Relaxed crystal structures

CoAs2O7 (C2), relaxed in r2SCAN+U:
{"group": "C2", "cell": {"a": 6.525, "b": 7.641, "c": 4.621, "beta": 104.35}, "sites": [["Co", "2b", 0, 0.335, 0.5], ["As", "4c", 0.2106, -0.0264, 0.9027], ["O", "2a", 0, 0.8688, 0], ["O", "4c", 0.398, 0.0108, 0.2256], ["O", "4c", 0.1304, 0.1772, 0.7988], ["O", "4c", 0.2487, 0.8443, 0.6238]]}

BiCoAsO6 (P1), relaxed in r2SCAN+U:
{"group": "P1", "cell": {"a": 4.878, "b": 4.886, "c": 5.983, "alpha": 66.78, "beta": 90, "gamma": 60.61}, "sites": [["Bi", "1a", 0, 0, 0], ["Co", "1a", 0.808, 0.3962, 0.426], ["As", "1a", 0.4776, 0.0439, 0.446], ["O", "1a", 0.0825, 0.4618, 0.2322], ["O", "1a", 0.2019, 0.971, 0.6227], ["O", "1a", 0.4527, 0.8602, 0.2315], ["O", "1a", 0.5778, 0.2193, 0.6231], ["O", "1a", 0.6881, 0.2277, 0.2344], ["O", "1a", 0.8228, 0.5933, 0.6234]]}

Bi2CoO5 (Cmc21), relaxed in r2SCAN+U:
{"group": "Cmc2_1", "cell": {"a": 15.561, "b": 5.559, "c": 5.475}, "sites": [["Bi", "8b", 0.1675, 0.214, 0.25], ["Co", "4a", 0, 0.6863, 0.2073], ["O", "4a", 0, 0.5762, 0.5144], ["O", "8b", 0.0959, 0.8434, 0.1438], ["O", "8b", 0.2483, 0.0218, -0.032]]}

BiCoAsO6 (C2), relaxed in r2SCAN:
{"group": "C2", "cell": {"a": 4.911, "b": 8.434, "c": 4.999, "beta": 90.64}, "sites": [["Bi", "2a", 0, 0, 0], ["Co", "2b", 0, 0.3338, 0.5], ["As", "2b", 0, 0.6719, 0.5], ["O", "4c", 0.1232, 0.5075, 0.7047], ["O", "4c", 0.1851, 0.8147, 0.7087], ["O", "4c", 0.193, 0.1959, 0.7065]]}
